Relaxed crystal structures

ZnGa2SiP4 (I-42m), relaxed in r2SCAN:
{"group": "I-42m", "cell": {"a": 5.416, "c": 10.678}, "sites": [["Zn", "2a", 0, 0, 0], ["Si", "2b", 0, 0, 0.5], ["Ga", "4d", 0, 0.5, 0.25], ["P", "8i", 0.2586, 0.2586, 0.1215]]}

MgGa2SiP4 (I-42m), relaxed in r2SCAN:
{"group": "I-42m", "cell": {"a": 5.56, "c": 10.658}, "sites": [["Mg", "2a", 0, 0, 0], ["Si", "2b", 0, 0, 0.5], ["Ga", "4d", 0, 0.5, 0.25], ["P", "8i", 0.2692, 0.2692, 0.1252]]}

LiSi2P3 (Cmc21), relaxed in r2SCAN:
{"group": "Cmc2_1", "cell": {"a": 11.344, "b": 6.623, "c": 6.108}, "sites": [["Li", "4a", 0, 0.3456, 0.995], ["Si", "8b", 0.1647, 0.842, 0.0044], ["P", "8b", 0.1791, 0.838, 0.378], ["P", "4a", 0, 0.2972, 0.3899]]}

MgGa2SiP4 (I-4), relaxed in r2SCAN:
{"group": "I-4", "cell": {"a": 5.463, "c": 11.034}, "sites": [["Ga", "2a", 0, 0, 0], ["Si", "2b", 0, 0, 0.5], ["Ga", "2c", 0, 0.5, 0.25], ["Mg", "2d", 0, 0.5, 0.75], ["P", "8g", 0.2505, 0.27, 0.1187]]}

ZnGa2GeP4 (I-4), no spin, relaxed in r2SCAN:
{"group": "I-4", "cell": {"a": 5.433, "c": 10.877}, "sites": [["Ga", "2a", 0, 0, 0], ["Ge", "2b", 0, 0, 0.5], ["Ga", "2c", 0, 0.5, 0.25], ["Zn", "2d", 0, 0.5, 0.75], ["P", "8g", 0.2531, 0.2523, 0.1258]]}

MgGa2SiP4 (Pmn21), relaxed in r2SCAN:
{"group": "Pmn2_1", "cell": {"a": 7.826, "b": 6.635, "c": 6.356}, "sites": [["Ga", "4b", 0.2525, 0.3317, 0], ["Mg", "2a", 0, 0.8416, -0.0035], ["Si", "2a", 0, 0.1792, 0.4983], ["P", "4b", 0.2331, 0.3344, 0.3734], ["P", "2a", 0, 0.1947, 0.8537], ["P", "2a", 0, 0.8535, 0.3938]]}
